Relaxed structures from a DFT study of N2H4 adsorbed on N-terminated ε-TaN(10-11)

They can include metastable forms and reference structures, such as a clean host or a free molecule. Learned potentials proposed many of the starting structures, and made any amorphous part.

A slab (H4N50Ta48), relaxed in rev-vdW-DF2 with the first 56 atoms held:
102
Lattice="10.7408 0 0 0 10.4199 0 0 0 25" pbc="T T F"
N 3.712 1.023 6
N 9.083 3.628 6
N 3.712 6.233 6
N 9.083 8.838 6
Ta 5.541 0 6.553
Ta 0.17 2.605 6.553
Ta 5.541 5.21 6.553
Ta 0.17 7.815 6.553
Ta 2.224 0 6.961
N 7.594 0.559 6.961
Ta 7.594 2.605 6.961
N 2.224 3.164 6.961
Ta 2.224 5.21 6.961
N 7.594 5.769 6.961
Ta 7.594 7.815 6.961
N 2.224 8.374 6.961
Ta 9.648 0 7.369
Ta 4.277 2.605 7.369
Ta 9.648 5.21 7.369
Ta 4.277 7.815 7.369
N 0.735 1.023 7.922
N 6.106 3.628 7.922
N 0.735 6.233 7.922
N 6.106 8.838 7.922
N 5.292 1.023 8.447
N 10.662 3.628 8.447
N 5.292 6.233 8.447
N 10.662 8.838 8.447
Ta 7.12 0 9
Ta 1.75 2.605 9
Ta 7.12 5.21 9
Ta 1.75 7.815 9
Ta 3.803 0 9.408
N 9.174 0.559 9.408
Ta 9.174 2.605 9.408
N 3.803 3.164 9.408
Ta 3.803 5.21 9.408
N 9.174 5.769 9.408
Ta 9.174 7.815 9.408
N 3.803 8.374 9.408
Ta 0.486 0 9.816
Ta 5.857 2.605 9.816
Ta 0.486 5.21 9.816
Ta 5.857 7.815 9.816
N 2.315 1.023 10.369
N 7.685 3.628 10.369
N 2.315 6.233 10.369
N 7.685 8.838 10.369
N 6.872 1.023 10.894
N 1.501 3.628 10.894
N 6.872 6.233 10.894
N 1.501 8.838 10.894
Ta 8.7 0 11.447
Ta 3.33 2.605 11.447
Ta 8.7 5.21 11.447
Ta 3.33 7.815 11.447
N 0.008 0.555 11.848
Ta 5.384 5.202 11.843
Ta 0.021 7.801 11.85
Ta 5.389 10.408 11.844
Ta 0.014 2.596 11.855
N 5.388 3.161 11.861
N 0.014 5.762 11.855
N 5.377 8.366 11.85
Ta 7.443 2.602 12.274
Ta 2.067 5.207 12.264
Ta 7.434 7.815 12.268
Ta 2.067 10.417 12.266
N 3.906 1.022 12.792
N 9.273 3.641 12.79
N 3.901 6.233 12.79
N 9.274 8.836 12.786
N 3.041 3.602 13.334
N 8.414 6.211 13.321
N 3.046 8.815 13.341
N 8.414 0.981 13.395
Ta 10.365 0.021 13.914
Ta 4.981 2.641 13.935
Ta 10.352 5.228 13.929
Ta 4.974 7.836 13.935
N 1.649 0.586 14.324
Ta 1.493 2.597 14.269
N 6.986 3.243 14.28
Ta 6.853 5.235 14.264
N 1.634 5.809 14.316
Ta 1.489 7.817 14.272
N 7.014 8.373 14.345
Ta 6.841 10.372 14.297
Ta 3.74 0.034 14.586
Ta 9.113 2.626 14.639
Ta 3.725 5.241 14.593
Ta 9.121 7.818 14.574
N 5.349 1.016 15.188
N 0.015 3.591 15.161
N 5.358 6.2 15.168
N 10.73 8.812 15.175
H 7.078 2.282 16.443
H 8.778 0.016 16.527
N 7.836 0.438 16.486
N 8.027 1.883 16.553
H 7.252 0.109 17.272
H 8.415 2.168 17.463

A slab (H4N50Ta48), relaxed in rev-vdW-DF2 with the first 56 atoms held:
102
Lattice="10.7408 0 0 0 10.4199 0 0 0 25" pbc="T T F"
N 3.712 1.023 6
N 9.083 3.628 6
N 3.712 6.233 6
N 9.083 8.838 6
Ta 5.541 0 6.553
Ta 0.17 2.605 6.553
Ta 5.541 5.21 6.553
Ta 0.17 7.815 6.553
Ta 2.224 0 6.961
N 7.594 0.559 6.961
Ta 7.594 2.605 6.961
N 2.224 3.164 6.961
Ta 2.224 5.21 6.961
N 7.594 5.769 6.961
Ta 7.594 7.815 6.961
N 2.224 8.374 6.961
Ta 9.648 0 7.369
Ta 4.277 2.605 7.369
Ta 9.648 5.21 7.369
Ta 4.277 7.815 7.369
N 0.735 1.023 7.922
N 6.106 3.628 7.922
N 0.735 6.233 7.922
N 6.106 8.838 7.922
N 5.292 1.023 8.447
N 10.662 3.628 8.447
N 5.292 6.233 8.447
N 10.662 8.838 8.447
Ta 7.12 0 9
Ta 1.75 2.605 9
Ta 7.12 5.21 9
Ta 1.75 7.815 9
Ta 3.803 0 9.408
N 9.174 0.559 9.408
Ta 9.174 2.605 9.408
N 3.803 3.164 9.408
Ta 3.803 5.21 9.408
N 9.174 5.769 9.408
Ta 9.174 7.815 9.408
N 3.803 8.374 9.408
Ta 0.486 0 9.816
Ta 5.857 2.605 9.816
Ta 0.486 5.21 9.816
Ta 5.857 7.815 9.816
N 2.315 1.023 10.369
N 7.685 3.628 10.369
N 2.315 6.233 10.369
N 7.685 8.838 10.369
N 6.872 1.023 10.894
N 1.501 3.628 10.894
N 6.872 6.233 10.894
N 1.501 8.838 10.894
Ta 8.7 0 11.447
Ta 3.33 2.605 11.447
Ta 8.7 5.21 11.447
Ta 3.33 7.815 11.447
Ta 5.385 5.199 11.846
N 0.007 0.554 11.857
Ta 0.015 2.595 11.851
N 5.384 3.16 11.857
N 0.012 5.76 11.858
Ta 0.019 7.8 11.85
N 5.379 8.365 11.856
Ta 5.391 10.405 11.852
Ta 7.447 2.606 12.269
Ta 2.066 5.207 12.266
Ta 7.437 7.811 12.265
Ta 2.066 10.417 12.268
N 3.905 1.022 12.796
N 9.272 3.634 12.795
N 3.901 6.232 12.794
N 9.275 8.835 12.795
N 3.041 3.604 13.336
N 8.414 6.212 13.331
N 3.041 8.816 13.34
N 8.414 1.001 13.352
Ta 10.348 0.017 13.934
Ta 4.979 2.634 13.928
Ta 10.35 5.219 13.932
Ta 4.975 7.836 13.934
N 1.635 0.585 14.326
Ta 1.487 2.595 14.263
N 6.989 3.215 14.288
Ta 6.858 5.219 14.259
N 1.632 5.8 14.318
Ta 1.492 7.81 14.27
N 7.005 8.392 14.323
Ta 6.863 10.401 14.258
Ta 3.738 0.032 14.595
Ta 3.729 5.238 14.595
Ta 9.101 7.84 14.595
Ta 9.075 2.617 14.662
N 5.389 0.988 15.164
N 0.016 3.583 15.151
N 5.369 6.193 15.16
N 0.003 8.793 15.161
H 6.621 2.041 16.836
N 8.554 2.58 16.885
H 6.862 3.607 17.154
H 8.959 1.73 17.296
H 9.087 3.352 17.307
N 7.19 2.671 17.427

A slab (H4N50Ta48), relaxed in rev-vdW-DF2 with the first 56 atoms held:
102
Lattice="10.7408 0 0 0 10.4199 0 0 0 25" pbc="T T F"
N 3.712 1.023 6
N 9.083 3.628 6
N 3.712 6.233 6
N 9.083 8.838 6
Ta 5.541 0 6.553
Ta 0.17 2.605 6.553
Ta 5.541 5.21 6.553
Ta 0.17 7.815 6.553
Ta 2.224 0 6.961
N 7.594 0.559 6.961
Ta 7.594 2.605 6.961
N 2.224 3.164 6.961
Ta 2.224 5.21 6.961
N 7.594 5.769 6.961
Ta 7.594 7.815 6.961
N 2.224 8.374 6.961
Ta 9.648 0 7.369
Ta 4.277 2.605 7.369
Ta 9.648 5.21 7.369
Ta 4.277 7.815 7.369
N 0.735 1.023 7.922
N 6.106 3.628 7.922
N 0.735 6.233 7.922
N 6.106 8.838 7.922
N 5.292 1.023 8.447
N 10.662 3.628 8.447
N 5.292 6.233 8.447
N 10.662 8.838 8.447
Ta 7.12 0 9
Ta 1.75 2.605 9
Ta 7.12 5.21 9
Ta 1.75 7.815 9
Ta 3.803 0 9.408
N 9.174 0.559 9.408
Ta 9.174 2.605 9.408
N 3.803 3.164 9.408
Ta 3.803 5.21 9.408
N 9.174 5.769 9.408
Ta 9.174 7.815 9.408
N 3.803 8.374 9.408
Ta 0.486 0 9.816
Ta 5.857 2.605 9.816
Ta 0.486 5.21 9.816
Ta 5.857 7.815 9.816
N 2.315 1.023 10.369
N 7.685 3.628 10.369
N 2.315 6.233 10.369
N 7.685 8.838 10.369
N 6.872 1.023 10.894
N 1.501 3.628 10.894
N 6.872 6.233 10.894
N 1.501 8.838 10.894
Ta 8.7 0 11.447
Ta 3.33 2.605 11.447
Ta 8.7 5.21 11.447
Ta 3.33 7.815 11.447
Ta 0.019 2.597 11.849
Ta 5.39 10.405 11.847
N 0.012 0.558 11.855
N 5.381 3.157 11.857
Ta 5.388 5.196 11.852
N 0.01 5.763 11.856
Ta 0.018 7.804 11.853
N 5.38 8.366 11.857
Ta 7.437 2.604 12.271
Ta 2.065 5.209 12.268
Ta 7.434 7.809 12.267
Ta 2.074 10.415 12.257
N 3.909 1.018 12.793
N 9.283 3.626 12.8
N 3.903 6.231 12.799
N 9.269 8.834 12.792
N 8.408 1 13.336
N 3.029 3.603 13.327
N 8.414 6.208 13.34
N 3.054 8.818 13.352
Ta 10.335 0.023 13.919
Ta 4.966 2.623 13.935
Ta 10.36 5.217 13.936
Ta 4.978 7.828 13.933
N 1.616 0.563 14.245
Ta 6.851 -0.001 14.269
N 7.008 3.197 14.324
Ta 6.865 5.204 14.273
N 1.635 5.809 14.326
Ta 1.493 7.82 14.272
N 7 8.404 14.325
Ta 1.559 2.597 14.359
Ta 3.672 0.053 14.641
Ta 9.107 2.638 14.602
Ta 3.726 5.227 14.602
Ta 9.096 7.849 14.597
N 5.381 0.99 15.157
N 10.73 3.596 15.189
N 5.37 6.184 15.16
N 10.738 8.801 15.166
H 0.956 1.035 16.55
N 1.747 1.7 16.574
N 2.974 0.932 16.707
H 3.746 1.612 16.801
H 1.621 2.341 17.368
H 2.945 0.334 17.545

A slab (H4N50Ta48), relaxed in rev-vdW-DF2 with the first 56 atoms held:
102
Lattice="10.7408 0 0 0 10.4199 0 0 0 25" pbc="T T F"
N 3.712 1.023 6
N 9.083 3.628 6
N 3.712 6.233 6
N 9.083 8.838 6
Ta 5.541 0 6.553
Ta 0.17 2.605 6.553
Ta 5.541 5.21 6.553
Ta 0.17 7.815 6.553
Ta 2.224 0 6.961
N 7.594 0.559 6.961
Ta 7.594 2.605 6.961
N 2.224 3.164 6.961
Ta 2.224 5.21 6.961
N 7.594 5.769 6.961
Ta 7.594 7.815 6.961
N 2.224 8.374 6.961
Ta 9.648 0 7.369
Ta 4.277 2.605 7.369
Ta 9.648 5.21 7.369
Ta 4.277 7.815 7.369
N 0.735 1.023 7.922
N 6.106 3.628 7.922
N 0.735 6.233 7.922
N 6.106 8.838 7.922
N 5.292 1.023 8.447
N 10.662 3.628 8.447
N 5.292 6.233 8.447
N 10.662 8.838 8.447
Ta 7.12 0 9
Ta 1.75 2.605 9
Ta 7.12 5.21 9
Ta 1.75 7.815 9
Ta 3.803 0 9.408
N 9.174 0.559 9.408
Ta 9.174 2.605 9.408
N 3.803 3.164 9.408
Ta 3.803 5.21 9.408
N 9.174 5.769 9.408
Ta 9.174 7.815 9.408
N 3.803 8.374 9.408
Ta 0.486 0 9.816
Ta 5.857 2.605 9.816
Ta 0.486 5.21 9.816
Ta 5.857 7.815 9.816
N 2.315 1.023 10.369
N 7.685 3.628 10.369
N 2.315 6.233 10.369
N 7.685 8.838 10.369
N 6.872 1.023 10.894
N 1.501 3.628 10.894
N 6.872 6.233 10.894
N 1.501 8.838 10.894
Ta 8.7 0 11.447
Ta 3.33 2.605 11.447
Ta 8.7 5.21 11.447
Ta 3.33 7.815 11.447
Ta 5.384 5.2 11.846
Ta 0.019 7.8 11.85
N 0.007 0.555 11.858
Ta 0.015 2.596 11.851
N 5.385 3.161 11.86
N 0.012 5.761 11.857
N 5.378 8.365 11.855
Ta 5.391 10.405 11.852
Ta 7.447 2.606 12.269
Ta 2.066 5.205 12.266
Ta 7.437 7.811 12.265
Ta 2.066 10.418 12.269
N 3.907 1.022 12.797
N 9.271 3.635 12.792
N 3.899 6.232 12.795
N 9.275 8.834 12.794
N 8.413 0.999 13.349
N 3.042 3.601 13.339
N 8.415 6.212 13.329
N 3.041 8.817 13.34
Ta 10.347 0.016 13.934
Ta 4.984 2.635 13.934
Ta 10.348 5.218 13.929
Ta 4.973 7.836 13.934
N 1.637 0.588 14.325
Ta 1.486 2.597 14.267
N 6.991 3.227 14.287
Ta 6.853 5.227 14.257
N 1.629 5.797 14.319
Ta 1.492 7.808 14.27
N 7.005 8.388 14.324
Ta 6.864 10.396 14.258
Ta 3.743 0.033 14.594
Ta 3.726 5.238 14.595
Ta 9.102 7.838 14.594
Ta 9.082 2.609 14.661
N 5.394 0.987 15.164
N 0.006 3.58 15.162
N 5.364 6.197 15.162
N 0.004 8.793 15.16
H 7.402 2.086 16.822
N 8.371 2.435 16.794
H 9.254 4.171 17.248
H 7.637 4.267 17.178
H 8.923 1.759 17.335
N 8.399 3.695 17.57

A slab (H4N50Ta48), relaxed in rev-vdW-DF2 with the first 56 atoms held:
102
Lattice="10.7408 0 0 0 10.4199 0 0 0 25" pbc="T T F"
N 3.712 1.023 6
N 9.083 3.628 6
N 3.712 6.233 6
N 9.083 8.838 6
Ta 5.541 0 6.553
Ta 0.17 2.605 6.553
Ta 5.541 5.21 6.553
Ta 0.17 7.815 6.553
Ta 2.224 0 6.961
N 7.594 0.559 6.961
Ta 7.594 2.605 6.961
N 2.224 3.164 6.961
Ta 2.224 5.21 6.961
N 7.594 5.769 6.961
Ta 7.594 7.815 6.961
N 2.224 8.374 6.961
Ta 9.648 0 7.369
Ta 4.277 2.605 7.369
Ta 9.648 5.21 7.369
Ta 4.277 7.815 7.369
N 0.735 1.023 7.922
N 6.106 3.628 7.922
N 0.735 6.233 7.922
N 6.106 8.838 7.922
N 5.292 1.023 8.447
N 10.662 3.628 8.447
N 5.292 6.233 8.447
N 10.662 8.838 8.447
Ta 7.12 0 9
Ta 1.75 2.605 9
Ta 7.12 5.21 9
Ta 1.75 7.815 9
Ta 3.803 0 9.408
N 9.174 0.559 9.408
Ta 9.174 2.605 9.408
N 3.803 3.164 9.408
Ta 3.803 5.21 9.408
N 9.174 5.769 9.408
Ta 9.174 7.815 9.408
N 3.803 8.374 9.408
Ta 0.486 0 9.816
Ta 5.857 2.605 9.816
Ta 0.486 5.21 9.816
Ta 5.857 7.815 9.816
N 2.315 1.023 10.369
N 7.685 3.628 10.369
N 2.315 6.233 10.369
N 7.685 8.838 10.369
N 6.872 1.023 10.894
N 1.501 3.628 10.894
N 6.872 6.233 10.894
N 1.501 8.838 10.894
Ta 8.7 0 11.447
Ta 3.33 2.605 11.447
Ta 8.7 5.21 11.447
Ta 3.33 7.815 11.447
Ta 0.015 2.594 11.847
Ta 5.386 10.41 11.849
N 0.015 0.555 11.86
N 5.382 3.156 11.858
Ta 5.389 5.196 11.851
N 0.008 5.76 11.856
Ta 0.02 7.8 11.852
N 5.378 8.369 11.857
Ta 2.076 0.001 12.268
Ta 7.436 2.602 12.266
Ta 2.066 5.205 12.265
Ta 7.436 7.813 12.269
N 3.903 1.029 12.792
N 9.27 3.627 12.794
N 3.904 6.229 12.795
N 9.277 8.837 12.797
N 8.412 0.998 13.337
N 3.044 3.607 13.331
N 8.411 6.211 13.34
N 3.043 8.816 13.349
Ta 10.353 0.028 13.934
Ta 4.978 2.613 13.933
Ta 10.343 5.231 13.934
Ta 4.975 7.829 13.933
N 1.619 0.617 14.287
Ta 1.486 2.619 14.261
N 7.001 3.193 14.32
Ta 6.863 5.203 14.271
N 1.633 5.783 14.323
Ta 1.496 7.792 14.26
N 7.005 8.401 14.327
Ta 6.859 10.41 14.264
Ta 9.097 2.633 14.595
Ta 3.73 5.235 14.595
Ta 9.111 7.846 14.595
Ta 3.708 0.012 14.657
N 5.382 0.975 15.158
N 10.735 3.59 15.161
N 5.375 6.188 15.163
N 0.023 8.798 15.162
N 3.042 10.322 16.803
H 2.103 9.909 16.898
H 2.957 0.851 17.192
H 4.064 8.673 17.252
H 4.844 10.047 17.602
N 3.932 9.585 17.717
